Relaxed surfaces of CaBi2Ta2O9 (I4/mmm)

Miller indices refer to the conventional cell with roughly a = 3.9 Å, c = 25.0 Å. A slab's termination, or an adsorbate's site, needn't be the most stable one. Unless it was free, the lattice is the bulk crystal's, which may come from another functional.

A (105) slab (16 Bi, 8 Ca, 72 O and 16 Ta atoms), relaxed in r2SCAN with the first 42 atoms held:
112
Lattice="7.7684 0 0 -1.9421 15.6766 0 0 0 27.2172" pbc="T T F"
O 0 14.71 11.695
O 3.884 14.71 11.695
Ta 1.942 14.902 11.847
Ta 5.826 14.902 11.847
Bi 1.942 2.661 12.084
Bi 5.826 2.661 12.084
Bi 0 5.797 12.084
Bi 3.884 5.797 12.084
Ca 0 12.068 12.084
Ca 3.884 12.068 12.084
Ta 1.942 9.233 12.321
Ta 5.826 9.233 12.321
O 0 9.425 12.473
O 3.884 9.425 12.473
O 0 3.628 12.846
O 3.884 3.628 12.846
O 0 0.707 13.016
O 3.884 0.707 13.016
O 1.942 13.507 13.22
O 5.826 13.507 13.22
O 1.942 10.865 13.609
O 5.826 10.865 13.609
O 1.942 8.222 13.997
O 5.826 8.222 13.997
O 1.942 5.345 14.201
O 5.826 5.345 14.201
O 1.942 2.425 14.371
O 5.826 2.425 14.371
O 0 12.304 14.744
O 3.884 12.304 14.744
Ta 1.942 12.496 14.896
Ta 5.826 12.496 14.896
Bi 1.942 0.255 15.133
Bi 5.826 0.255 15.133
Bi 0 3.391 15.133
Bi 3.884 3.391 15.133
Ca 0 9.662 15.133
Ca 3.884 9.662 15.133
Ta 1.942 6.827 15.371
Ta 5.826 6.827 15.371
O 0 7.019 15.522
O 3.884 7.019 15.522
O 5.84 12.664 7.725
O 5.816 15.559 7.662
O 5.897 6.862 8.129
O 1.947 13.236 8.051
O 1.984 7.101 8.231
O 2.117 1.491 8.273
O 5.656 1.506 8.302
O 1.851 10.093 8.329
O -0.008 3.364 8.383
O 5.908 9.759 8.431
Ca -0.276 14.064 8.481
Ca 4.178 14.057 8.468
Ta 0.027 1.481 8.586
Ta 3.886 1.53 8.976
Bi 5.984 4.945 9.005
Bi 1.965 5.152 9.027
Bi 4.55 8.099 9.071
Ta 5.855 11.467 9.142
Bi 0.748 8.499 9.158
Ta 1.964 11.805 9.258
O 3.932 11.817 9.459
O -0.036 11.882 9.507
O 0.026 5.77 9.875
O 3.913 5.881 9.907
O 3.877 0.007 9.987
O 3.868 2.853 10.204
O 5.816 13.77 10.202
O 0.022 0.998 10.37
O 1.965 13.062 10.801
O 1.891 10.49 10.913
O 5.69 7.853 10.998
O 1.799 7.707 11.143
O 5.817 10.801 11.084
O 1.928 4.783 11.358
O 5.854 4.779 11.361
O 0.014 1.27 15.86
O 3.856 1.274 15.857
O 1.951 10.928 16.133
O 5.97 14.022 16.074
O 2.078 13.876 16.219
O 5.877 11.239 16.304
O 5.803 8.668 16.416
O 1.92 5.055 16.847
O 5.842 3.2 17.013
O 1.953 7.959 17.016
O 5.833 6.046 17.23
O 5.798 0.172 17.31
O 1.916 0.283 17.342
O 0.036 9.848 17.71
O 3.837 9.912 17.758
Ta 5.804 9.924 17.959
Ta 1.913 10.263 18.075
Bi -0.748 13.23 18.059
Bi 3.219 13.63 18.146
Bi -0.023 0.901 18.19
Bi 3.726 1.108 18.212
Ta 5.825 4.523 18.241
Ta 1.915 4.572 18.631
Ca 0.276 7.666 18.736
Ca 3.591 7.672 18.75
O 1.95 2.689 18.834
O 1.86 11.97 18.786
O 4.055 4.547 18.915
O -0.175 4.562 18.945
O 5.917 11.636 18.888
O 5.784 14.628 18.987
O 1.872 14.867 19.088
O 5.821 8.494 19.166
O 1.929 9.065 19.492
O 1.952 6.171 19.555

A (105) slab (8 Bi, 4 Ca, 36 O and 8 Ta atoms), relaxed in r2SCAN with the first 24 atoms held:
56
Lattice="3.8842 0 0 -1.9421 15.6766 0 0 0 29.2849" pbc="T T F"
Ta 0 15.286 11.932
O 1.942 15.478 12.084
O 1.942 9.681 12.457
O 1.942 6.76 12.627
O 1.942 3.883 12.831
O 1.942 1.241 13.22
O 0 14.275 13.609
O 0 11.398 13.812
O 0 8.478 13.982
O 0 2.68 14.356
Ta 1.942 2.872 14.507
Ca 0 0.038 14.744
Bi 0 6.308 14.744
Bi 1.942 9.444 14.745
Ta 0 12.88 14.982
O 1.942 13.072 15.133
O 1.942 7.275 15.507
O 1.942 4.354 15.676
O 1.942 1.477 15.88
O 0 14.511 16.269
O 0 11.869 16.658
O 0 8.992 16.862
O 0 6.072 17.031
O 0 0.274 17.405
O 1.942 3.418 7.673
O 1.942 0.162 8.101
Bi 0 13.74 8.517
Ta 1.942 1.974 8.835
Ca 0 4.549 8.753
O 0 2.119 9.128
O 1.942 12.7 9.121
O 1.942 6.057 9.603
O 1.942 3.465 10.311
O 1.942 0.932 10.63
O 0 13.755 10.713
O 0 10.791 10.756
Bi 1.942 11.971 11.16
O 0 5.03 11.305
Ta 1.942 5.312 11.3
Ca 0 2.479 11.597
Bi 0 8.795 11.717
Bi 0 3.93 17.465
Ca 1.942 13.576 17.539
Ta 1.942 0.41 17.561
Bi 1.942 7.059 17.639
O 1.942 10.429 18.018
Ta 0 10.523 17.951
O 1.942 4.799 18.406
O 1.942 1.944 18.757
O 0 14.606 18.848
O 0 3.934 19.739
O 1.942 13.067 19.742
O 0 11.126 19.776
Ta 0 13.045 20.227
Bi 1.942 3.32 20.303
O 0 13.426 21.908

A (101) slab (6 Bi, 3 Ca, 27 O and 6 Ta atoms), relaxed in r2SCAN with the first 14 atoms held:
42
Lattice="3.8842 0 0 -1.9421 12.4593 0 0 0 26.0486" pbc="T T F"
O 1.942 9.74 11.347
Ca 0 11.551 11.633
O 0 0.903 11.918
Bi 1.942 3.954 12.4
O 0 5.17 12.592
O 1.942 7.331 12.933
Ta 1.942 9.196 13.227
O 0 9.437 13.265
O 1.942 11.248 13.551
O 1.942 0.6 13.837
Ta 0 0.842 13.875
O 0 2.706 14.169
O 1.942 4.867 14.51
Bi 0 6.083 14.702
O 1.942 10.498 7.543
Ca 0 11.907 7.833
O 0 1.03 7.915
O 0 5.62 8.656
Bi 1.942 4.361 8.803
O 1.942 7.826 9.342
Ta 1.942 9.773 9.256
O 0 9.928 9.427
Ta 0 1.257 9.749
O 1.942 1.093 9.95
O 0 3.194 9.938
O 1.942 11.717 9.904
Bi 0 6.867 10.374
O 1.942 5.328 10.646
Ca 0 10.924 15.086
O 1.942 9.308 15.346
O 1.942 12.426 15.849
Bi 1.942 3.352 16.52
O 0 4.829 16.575
O 0 9.085 17.106
Ta 1.942 9.052 17.236
O 0 2.152 17.564
Ta 0 0.264 17.667
O 1.942 7.27 17.922
O 1.942 0.253 18.035
O 1.942 10.728 18.128
O 1.942 4.472 18.405
Bi 0 5.674 18.495

A (100) slab (12 Bi, 6 Ca, 54 O and 12 Ta atoms), relaxed in r2SCAN with the first 28 atoms held:
84
Lattice="3.8842 0 0 0 24.614 0 0 0 24.7304" pbc="T T F"
O 0 0 11.394
O 1.942 1.834 11.394
Ta 0 2.078 11.394
O 0 3.966 11.394
O 1.942 6.153 11.394
Bi 0 7.385 11.394
O 1.942 10.473 11.394
Ca 0 12.307 11.394
O 1.942 14.141 11.394
Bi 0 17.229 11.394
O 1.942 18.46 11.394
O 0 20.648 11.394
Ta 0 22.536 11.394
O 1.942 22.78 11.394
Ca 1.942 0 13.336
O 0 1.834 13.336
Bi 1.942 4.922 13.336
O 0 6.153 13.336
O 1.942 8.341 13.336
Ta 1.942 10.229 13.336
O 0 10.473 13.336
O 1.942 12.307 13.336
O 0 14.141 13.336
Ta 1.942 14.385 13.336
O 1.942 16.273 13.336
O 0 18.46 13.336
Bi 1.942 19.692 13.336
O 0 22.78 13.336
O 0 0 7.165
O 1.942 2.002 7.164
O 1.942 22.612 7.164
O 1.942 6.225 7.495
O 1.942 10.81 7.469
O 1.942 13.804 7.469
O 1.942 18.389 7.495
Ta 0 1.967 7.554
Ca 0 12.307 7.613
Ta 0 22.647 7.554
Bi 0 7.449 7.785
Bi 0 17.165 7.785
O 0 3.83 7.916
O 0 20.784 7.916
O 1.942 8.388 9.145
O 1.942 16.226 9.145
Bi 1.942 4.848 9.161
Bi 1.942 19.766 9.161
Ta 1.942 10.327 9.273
Ta 1.942 14.287 9.273
O 0 1.55 9.371
O 0 10.475 9.428
O 0 14.139 9.428
O 0 23.064 9.371
O 0 6.204 9.453
O 0 18.41 9.453
O 1.942 12.307 9.651
Ca 1.942 0 9.773
Ca 0 12.307 14.957
O 0 0 15.079
O 1.942 1.832 15.303
O 1.942 6.103 15.278
O 1.942 18.511 15.278
O 1.942 22.782 15.303
O 1.942 10.757 15.359
O 1.942 13.857 15.359
Ta 0 1.98 15.457
Ta 0 22.634 15.457
O 0 3.919 15.585
Bi 0 7.459 15.569
Bi 0 17.155 15.569
O 0 20.695 15.585
O 1.942 8.477 16.815
O 1.942 16.137 16.815
Bi 1.942 4.858 16.945
Bi 1.942 19.756 16.945
Ca 1.942 0 17.118
O 0 6.082 17.236
Ta 1.942 10.34 17.177
Ta 1.942 14.274 17.177
O 0 18.532 17.236
O 0 1.497 17.262
O 0 23.117 17.262
O 0 10.305 17.566
O 1.942 12.307 17.566
O 0 14.309 17.566

A (103) slab (12 Bi, 6 Ca, 54 O and 12 Ta atoms), relaxed in r2SCAN with the first 34 atoms held:
84
Lattice="7.7684 0 0 -1.9421 13.6164 0 0 0 25.5519" pbc="T T F"
O 0 0.261 10.962
O 3.884 0.261 10.962
Ca 0 9.461 11.021
Ca 3.884 9.461 11.021
O 1.942 5.046 11.079
O 5.826 5.046 11.079
O 1.942 11.119 11.805
O 5.826 11.119 11.805
O 1.942 2.238 11.898
O 5.826 2.238 11.898
Ta 1.942 6.752 11.887
Ta 5.826 6.752 11.887
O 0 6.973 11.991
O 3.884 6.973 11.991
Bi 0 3.35 12.425
Bi 3.884 3.35 12.425
O 1.942 8.631 12.776
O 5.826 8.631 12.776
Bi 1.942 0.294 13.127
Bi 5.826 0.294 13.127
O 0 10.288 13.561
O 3.884 10.288 13.561
O 0 1.407 13.654
O 3.884 1.407 13.654
O 1.942 6.142 13.747
O 5.826 6.142 13.747
Ta 1.942 10.509 13.665
Ta 5.826 10.509 13.665
Ca 0 7.8 14.531
Ca 3.884 7.8 14.531
O 1.942 12.215 14.473
O 5.826 12.215 14.473
O 1.942 3.384 14.59
O 5.826 3.384 14.59
O -0.044 8.658 7.775
O 1.771 6.541 7.938
Ca -0.021 11.319 7.88
O 5.815 6.507 8.008
O 3.871 8.541 8.037
O -1.639 12.858 8.334
O 1.597 12.871 8.339
O 2.043 3.596 8.395
O 5.968 3.618 8.405
Ta 1.966 8.352 8.382
Ta 5.863 8.355 8.385
Bi 0.613 4.918 9.004
Bi 4.545 4.944 9.017
O 1.745 10.182 9.024
O 5.923 10.188 9.065
Bi 2.067 1.818 9.683
Bi 5.951 1.853 9.7
O 3.869 11.845 10.041
Ta 1.947 12.248 10.026
Ta 5.801 12.243 10.027
O 0.071 2.918 10.233
O 3.974 2.932 10.215
O 1.95 7.913 10.212
O 5.883 7.914 10.223
O -0.013 11.77 10.204
O 1.852 0.712 15.337
O 5.755 0.727 15.319
O 3.897 5.491 15.348
O 1.935 9.348 15.34
O 5.77 9.347 15.329
Ta 1.937 5.013 15.526
Ta 5.851 5.018 15.525
O 0.015 5.416 15.511
Bi -0.125 1.792 15.852
Bi 3.759 1.826 15.869
O 2.139 7.079 16.528
O 5.729 7.073 16.487
Bi -0.661 12.317 16.535
Bi 3.271 12.343 16.548
O 7.627 0.027 17.147
O 3.783 0.049 17.157
O 2.287 4.39 17.213
O 5.523 4.403 17.218
Ta 1.918 8.91 17.17
Ta 5.789 8.906 17.166
O 0.013 8.72 17.515
O 5.838 10.754 17.544
O 2.113 10.72 17.614
Ca 3.905 5.942 17.672
O 3.929 8.603 17.777
